Relaxed structures from a DFT study of these cases:
- atomic S on the Ru(0001) surface; 1.7 S atoms/nm²
- subsurface interstitial S under the Ru(0001) surface; 1.7 S atoms/nm²
- inward diffusion of S at the Ru(0001) surface; 1.7 S atoms/nm²
- outward diffusion of S at the Ru(0001) surface; 1.7 S atoms/nm²
- the transition state for diffusion of S into the Ru(0001) surface; 1.7 S atoms/nm²

They can include metastable forms, forms that only their symmetry keeps from distorting, and reference structures, such as a clean host or a free molecule. Many lattices were held, and may come from another functional. Learned potentials proposed many of the starting structures, and made any amorphous part.

A slab (54 Ru and 1 S atoms), relaxed in rev-vdW-DF2 with the first 18 atoms held:
55
Lattice="8.127 0 0 -4.0635 7.0382 0 0 0 24.2" pbc="T T F"
Ru 0 1.564 5.5
Ru 2.709 1.564 5.5
Ru 5.418 1.564 5.5
Ru -1.355 3.91 5.5
Ru 1.354 3.91 5.5
Ru 4.064 3.91 5.5
Ru -2.709 6.256 5.5
Ru 0 6.256 5.5
Ru 2.709 6.256 5.5
Ru 1.355 0.782 7.637
Ru 4.064 0.782 7.637
Ru 6.772 0.782 7.637
Ru 0 3.128 7.637
Ru 2.709 3.128 7.637
Ru 5.418 3.128 7.637
Ru -1.355 5.474 7.637
Ru 1.355 5.474 7.637
Ru 4.064 5.474 7.637
Ru 0 6.256 9.742
Ru 0 1.564 9.751
Ru 2.712 1.565 9.758
Ru 5.415 1.565 9.758
Ru -1.356 3.912 9.758
Ru 1.357 3.912 9.758
Ru 4.063 3.91 9.756
Ru -2.708 6.253 9.758
Ru 2.708 6.253 9.758
Ru 1.356 0.782 11.905
Ru 4.064 0.779 11.926
Ru 6.772 0.782 11.905
Ru 0 3.129 11.905
Ru 2.707 3.127 11.93
Ru 5.42 3.127 11.93
Ru -1.352 5.475 11.926
Ru 1.353 5.476 11.925
Ru 4.064 5.477 11.93
Ru 0.001 6.256 14.049
Ru 0.001 1.564 14.051
Ru 2.71 1.564 14.059
Ru 5.419 1.564 14.059
Ru -1.353 3.911 14.059
Ru 1.354 3.911 14.059
Ru 4.064 3.911 14.051
Ru -2.707 6.256 14.059
Ru 2.709 6.257 14.059
Ru 1.324 0.8 16.106
Ru 6.806 0.8 16.106
Ru 0.001 3.091 16.106
Ru 2.712 3.13 16.113
Ru 5.417 3.13 16.113
Ru 4.065 5.471 16.113
Ru 4.065 0.843 16.163
Ru -1.405 5.444 16.163
Ru 1.408 5.444 16.163
S 0.001 6.257 17.814

A slab (54 Ru and 1 S atoms), relaxed in rev-vdW-DF2 with the first 18 atoms held:
55
Lattice="8.127 0 0 -4.0635 7.0382 0 0 0 24.2" pbc="T T F"
Ru 0 1.564 5.5
Ru 2.709 1.564 5.5
Ru 5.418 1.564 5.5
Ru -1.355 3.91 5.5
Ru 1.354 3.91 5.5
Ru 4.064 3.91 5.5
Ru -2.709 6.256 5.5
Ru 0 6.256 5.5
Ru 2.709 6.256 5.5
Ru 1.355 0.782 7.637
Ru 4.064 0.782 7.637
Ru 6.772 0.782 7.637
Ru 0 3.128 7.637
Ru 2.709 3.128 7.637
Ru 5.418 3.128 7.637
Ru -1.355 5.474 7.637
Ru 1.355 5.474 7.637
Ru 4.064 5.474 7.637
Ru -0.003 1.565 9.757
Ru 2.71 1.564 9.756
Ru 5.422 1.566 9.757
Ru -1.354 3.906 9.757
Ru 1.354 3.909 9.755
Ru 4.065 3.909 9.755
Ru -2.709 6.256 9.755
Ru 0.001 6.256 9.755
Ru 2.71 6.257 9.755
Ru 1.356 0.781 11.922
Ru 4.065 0.782 11.922
Ru 6.774 0.78 11.934
Ru 0.003 3.128 11.934
Ru 2.71 3.123 11.914
Ru 5.418 3.128 11.935
Ru -1.353 5.473 11.922
Ru 1.352 5.476 11.914
Ru 4.069 5.476 11.915
Ru 1.37 3.917 14.041
Ru 4.052 3.917 14.042
Ru 2.711 6.24 14.041
Ru 0.005 1.562 14.062
Ru 2.711 1.571 14.064
Ru 5.418 1.562 14.063
Ru -1.352 3.911 14.063
Ru -2.713 6.251 14.064
Ru 0.008 6.252 14.064
Ru 1.388 0.763 16.119
Ru 4.037 0.764 16.119
Ru 2.712 3.123 16.104
Ru -1.351 5.507 16.119
Ru 1.353 5.476 16.104
Ru 4.07 5.476 16.104
Ru 6.776 0.788 16.159
Ru -0.003 3.123 16.159
Ru 5.428 3.123 16.16
S -1.35 2.344 17.901

A slab (54 Ru and 1 S atoms), relaxed in rev-vdW-DF2 with the first 18 atoms held:
55
Lattice="8.127 0 0 -4.0635 7.0382 0 0 0 24.2" pbc="T T F"
Ru 0 1.564 5.5
Ru 2.709 1.564 5.5
Ru 5.418 1.564 5.5
Ru -1.355 3.91 5.5
Ru 1.354 3.91 5.5
Ru 4.064 3.91 5.5
Ru -2.709 6.256 5.5
Ru 0 6.256 5.5
Ru 2.709 6.256 5.5
Ru 1.355 0.782 7.637
Ru 4.064 0.782 7.637
Ru 6.772 0.782 7.637
Ru 0 3.128 7.637
Ru 2.709 3.128 7.637
Ru 5.418 3.128 7.637
Ru -1.355 5.474 7.637
Ru 1.355 5.474 7.637
Ru 4.064 5.474 7.637
Ru 2.709 6.259 9.746
Ru -0.001 1.562 9.755
Ru 2.709 1.562 9.754
Ru 5.42 1.561 9.754
Ru -1.354 3.912 9.764
Ru 1.35 3.911 9.756
Ru 4.068 3.911 9.757
Ru -2.707 6.258 9.764
Ru -0.002 6.257 9.765
Ru 1.355 0.796 11.919
Ru 4.065 0.796 11.919
Ru 6.773 0.781 11.937
Ru 0.001 3.131 11.917
Ru 2.709 3.137 11.906
Ru 5.418 3.131 11.918
Ru -1.354 5.476 11.933
Ru 1.35 5.479 11.907
Ru 4.069 5.479 11.907
Ru 1.35 3.922 14.046
Ru 4.071 3.922 14.047
Ru 2.711 6.242 14
Ru -0.009 1.559 14.072
Ru 2.711 1.576 14.06
Ru 5.43 1.558 14.072
Ru -1.353 3.918 14.061
Ru -2.707 6.272 14.063
Ru 0 6.273 14.063
S 6.774 1.463 16.092
Ru 2.711 3.128 16.096
Ru -1.353 5.494 16.125
Ru 1.292 5.487 16.126
Ru 4.131 5.486 16.127
Ru 1.453 0.788 16.157
Ru 3.968 0.789 16.158
Ru 0.103 3.249 16.162
Ru 5.319 3.248 16.164
Ru 2.71 6.876 17.479

A slab (54 Ru and 1 S atoms), relaxed in rev-vdW-DF2 with the first 18 atoms held:
55
Lattice="8.127 0 0 -4.0635 7.0382 0 0 0 24.2" pbc="T T F"
Ru 0 1.564 5.5
Ru 2.709 1.564 5.5
Ru 5.418 1.564 5.5
Ru -1.355 3.91 5.5
Ru 1.354 3.91 5.5
Ru 4.064 3.91 5.5
Ru -2.709 6.256 5.5
Ru 0 6.256 5.5
Ru 2.709 6.256 5.5
Ru 1.355 0.782 7.637
Ru 4.064 0.782 7.637
Ru 6.772 0.782 7.637
Ru 0 3.128 7.637
Ru 2.709 3.128 7.637
Ru 5.418 3.128 7.637
Ru -1.355 5.474 7.637
Ru 1.355 5.474 7.637
Ru 4.064 5.474 7.637
Ru -0.023 1.58 9.745
Ru 5.442 1.58 9.745
Ru 1.329 3.923 9.745
Ru 4.09 3.923 9.745
Ru -2.706 6.227 9.745
Ru -0.002 6.227 9.745
Ru 2.71 1.564 9.757
Ru -1.354 3.91 9.777
Ru 2.709 6.256 9.77
Ru 1.168 0.674 11.819
Ru 4.252 0.674 11.819
Ru 2.71 3.345 11.819
Ru 6.774 0.82 12.008
Ru -0.012 3.135 11.999
Ru 5.431 3.135 11.999
Ru -1.354 5.46 11.999
Ru 1.323 5.455 12.008
Ru 4.097 5.456 12.008
S 2.71 1.564 12.948
Ru 2.71 6.256 14.146
Ru 0.015 1.555 14.195
Ru 5.405 1.555 14.195
Ru -1.353 3.91 14.18
Ru 1.371 3.903 14.195
Ru 4.05 3.903 14.195
Ru -2.709 6.273 14.194
Ru 0.002 6.273 14.195
Ru 2.709 1.564 15.002
Ru 6.773 0.773 16.238
Ru 1.364 5.479 16.238
Ru 4.056 5.479 16.238
Ru -0.02 3.141 16.26
Ru 5.44 3.14 16.26
Ru -1.354 5.449 16.26
Ru 1.135 0.655 16.564
Ru 4.284 0.655 16.563
Ru 2.71 3.382 16.563

A slab (54 Ru and 1 S atoms), relaxed in rev-vdW-DF2 with the first 18 atoms held:
55
Lattice="8.127 0 0 -4.0635 7.0382 0 0 0 24.2" pbc="T T F"
Ru 0 1.564 5.5
Ru 2.709 1.564 5.5
Ru 5.418 1.564 5.5
Ru -1.355 3.91 5.5
Ru 1.354 3.91 5.5
Ru 4.064 3.91 5.5
Ru -2.709 6.256 5.5
Ru 0 6.256 5.5
Ru 2.709 6.256 5.5
Ru 1.355 0.782 7.637
Ru 4.064 0.782 7.637
Ru 6.772 0.782 7.637
Ru 0 3.128 7.637
Ru 2.709 3.128 7.637
Ru 5.418 3.128 7.637
Ru -1.355 5.474 7.637
Ru 1.355 5.474 7.637
Ru 4.064 5.474 7.637
Ru 0.098 1.621 9.676
Ru 5.32 1.62 9.676
Ru 2.709 6.143 9.676
Ru 2.709 1.555 9.797
Ru -1.355 3.915 9.8
Ru 1.347 3.915 9.798
Ru 4.071 3.915 9.798
Ru -2.706 6.254 9.8
Ru -0.004 6.254 9.8
Ru 6.772 0.782 11.419
Ru 1.363 0.787 11.997
Ru 4.054 0.787 11.997
Ru 0.008 3.134 11.997
Ru 2.708 3.129 12.032
Ru 5.409 3.134 11.998
Ru -1.355 5.474 12.033
Ru 1.354 5.464 11.998
Ru 4.063 5.464 11.998
S 6.771 0.784 13.447
Ru 2.708 1.514 14.173
Ru -1.356 3.886 14.234
Ru 1.31 3.935 14.174
Ru 4.105 3.936 14.174
Ru -2.73 6.268 14.234
Ru 0.02 6.268 14.234
Ru 0.232 1.698 14.439
Ru 5.183 1.699 14.439
Ru 2.708 5.989 14.438
Ru 2.708 3.128 16.28
Ru -1.355 5.474 16.284
Ru 1.388 0.739 16.401
Ru 4.027 0.74 16.401
Ru 6.771 0.782 16.397
Ru -0.02 3.179 16.401
Ru 5.435 3.179 16.401
Ru 1.301 5.463 16.399
Ru 4.115 5.463 16.4

A slab (54 Ru and 1 S atoms), relaxed in rev-vdW-DF2 with the first 18 atoms held:
55
Lattice="8.127 0 0 -4.0635 7.0382 0 0 0 24.2" pbc="T T F"
Ru 0 1.564 5.5
Ru 2.709 1.564 5.5
Ru 5.418 1.564 5.5
Ru -1.355 3.91 5.5
Ru 1.354 3.91 5.5
Ru 4.064 3.91 5.5
Ru -2.709 6.256 5.5
Ru 0 6.256 5.5
Ru 2.709 6.256 5.5
Ru 1.355 0.782 7.637
Ru 4.064 0.782 7.637
Ru 6.772 0.782 7.637
Ru 0 3.128 7.637
Ru 2.709 3.128 7.637
Ru 5.418 3.128 7.637
Ru -1.355 5.474 7.637
Ru 1.355 5.474 7.637
Ru 4.064 5.474 7.637
Ru -1.376 3.921 9.718
Ru 4.085 3.921 9.719
Ru -2.709 6.23 9.719
Ru -0.013 1.555 9.752
Ru 2.721 1.556 9.752
Ru 5.418 1.559 9.769
Ru 1.354 3.924 9.752
Ru 0.003 6.257 9.768
Ru 2.705 6.257 9.768
Ru 1.355 0.609 11.854
Ru -0.148 3.21 11.851
Ru 2.855 3.211 11.852
Ru 4.091 0.763 11.956
Ru 6.743 0.763 11.956
Ru 5.417 3.123 11.992
Ru -1.354 5.471 11.991
Ru 1.354 5.504 11.956
Ru 4.062 5.471 11.991
S 1.353 2.344 13.135
Ru 5.417 1.542 14.133
Ru 0.015 6.262 14.13
Ru 2.693 6.262 14.13
Ru -1.366 3.914 14.175
Ru 4.074 3.914 14.175
Ru -2.71 6.239 14.175
Ru -0.195 1.447 14.299
Ru 2.902 1.448 14.298
Ru 1.354 4.132 14.3
Ru 5.418 3.137 16.234
Ru -1.366 5.465 16.235
Ru 4.074 5.465 16.235
Ru 1.354 0.743 16.289
Ru -0.032 3.143 16.29
Ru 2.74 3.143 16.289
Ru 4.073 0.774 16.364
Ru 6.761 0.774 16.365
Ru 1.354 5.482 16.367

A slab (54 Ru and 1 S atoms), relaxed in rev-vdW-DF2 with the first 18 atoms held:
55
Lattice="8.127 0 0 -4.0635 7.0382 0 0 0 24.2" pbc="T T F"
Ru 0 1.564 5.5
Ru 2.709 1.564 5.5
Ru 5.418 1.564 5.5
Ru -1.355 3.91 5.5
Ru 1.354 3.91 5.5
Ru 4.064 3.91 5.5
Ru -2.709 6.256 5.5
Ru 0 6.256 5.5
Ru 2.709 6.256 5.5
Ru 1.355 0.782 7.637
Ru 4.064 0.782 7.637
Ru 6.772 0.782 7.637
Ru 0 3.128 7.637
Ru 2.709 3.128 7.637
Ru 5.418 3.128 7.637
Ru -1.355 5.474 7.637
Ru 1.355 5.474 7.637
Ru 4.064 5.474 7.637
Ru 1.357 3.909 9.746
Ru 0.001 1.561 9.765
Ru 2.708 1.567 9.754
Ru 5.419 1.563 9.764
Ru -1.355 3.906 9.756
Ru 4.061 3.91 9.754
Ru -2.71 6.257 9.754
Ru 0.003 6.259 9.756
Ru 2.711 6.257 9.764
Ru 1.367 0.776 11.92
Ru 4.066 0.781 11.918
Ru 6.775 0.782 11.932
Ru 0.001 3.121 11.907
Ru 2.708 3.129 11.936
Ru 5.421 3.127 11.917
Ru -1.346 5.469 11.906
Ru 1.361 5.477 11.907
Ru 4.075 5.467 11.918
Ru -1.346 3.9 14.046
Ru 1.343 3.918 14
Ru 0.014 6.257 14.046
Ru 0.014 1.555 14.062
Ru 2.711 1.578 14.072
Ru 5.426 1.561 14.06
Ru 4.054 3.903 14.071
Ru 2.725 6.25 14.062
Ru -2.698 6.25 14.059
Ru 6.792 0.772 16.124
S 3.302 2.787 16.099
Ru -0.02 3.065 16.125
Ru -1.354 5.476 16.096
Ru 1.4 5.526 16.125
Ru 4.116 0.634 16.164
Ru 1.314 0.695 16.157
Ru 5.574 3.158 16.162
Ru 4.119 5.555 16.157
Ru 1.89 3.603 17.48

A slab (54 Ru and 1 S atoms), relaxed in rev-vdW-DF2 with the first 18 atoms held:
55
Lattice="8.127 0 0 -4.0635 7.0382 0 0 0 24.2" pbc="T T F"
Ru 0 1.564 5.5
Ru 2.709 1.564 5.5
Ru 5.418 1.564 5.5
Ru -1.355 3.91 5.5
Ru 1.354 3.91 5.5
Ru 4.064 3.91 5.5
Ru -2.709 6.256 5.5
Ru 0 6.256 5.5
Ru 2.709 6.256 5.5
Ru 1.355 0.782 7.637
Ru 4.064 0.782 7.637
Ru 6.772 0.782 7.637
Ru 0 3.128 7.637
Ru 2.709 3.128 7.637
Ru 5.418 3.128 7.637
Ru -1.355 5.474 7.637
Ru 1.355 5.474 7.637
Ru 4.064 5.474 7.637
Ru 1.35 3.912 9.748
Ru 2.705 6.259 9.748
Ru -0.004 1.567 9.756
Ru 2.705 1.555 9.752
Ru 5.412 1.566 9.753
Ru -1.359 3.914 9.752
Ru 4.066 3.909 9.767
Ru -2.703 6.264 9.751
Ru 0.001 6.255 9.765
Ru 1.35 0.784 11.924
Ru 4.055 0.784 11.929
Ru 6.767 0.787 11.924
Ru -0.006 3.131 11.925
Ru 2.679 3.097 11.906
Ru 5.435 3.119 11.897
Ru -1.36 5.48 11.93
Ru 1.34 5.482 11.903
Ru 4.075 5.518 11.906
S 3.662 4.145 13.699
Ru 5.412 1.537 14.041
Ru -1.333 3.93 14.04
Ru 2.67 1.515 14.111
Ru -0.015 1.572 14.087
Ru 1.321 3.914 14.085
Ru -2.686 6.313 14.11
Ru -0.019 6.267 14.091
Ru 2.688 6.282 14.083
Ru 4.877 3.444 15.64
Ru 1.303 5.503 16.146
Ru 1.346 0.786 16.19
Ru 4.053 0.814 16.158
Ru 6.733 0.778 16.198
Ru -0.016 3.165 16.202
Ru -1.384 5.47 16.16
Ru 2.482 3.092 16.269
Ru 3.976 5.692 16.272
Ru 6.099 2.731 17.475
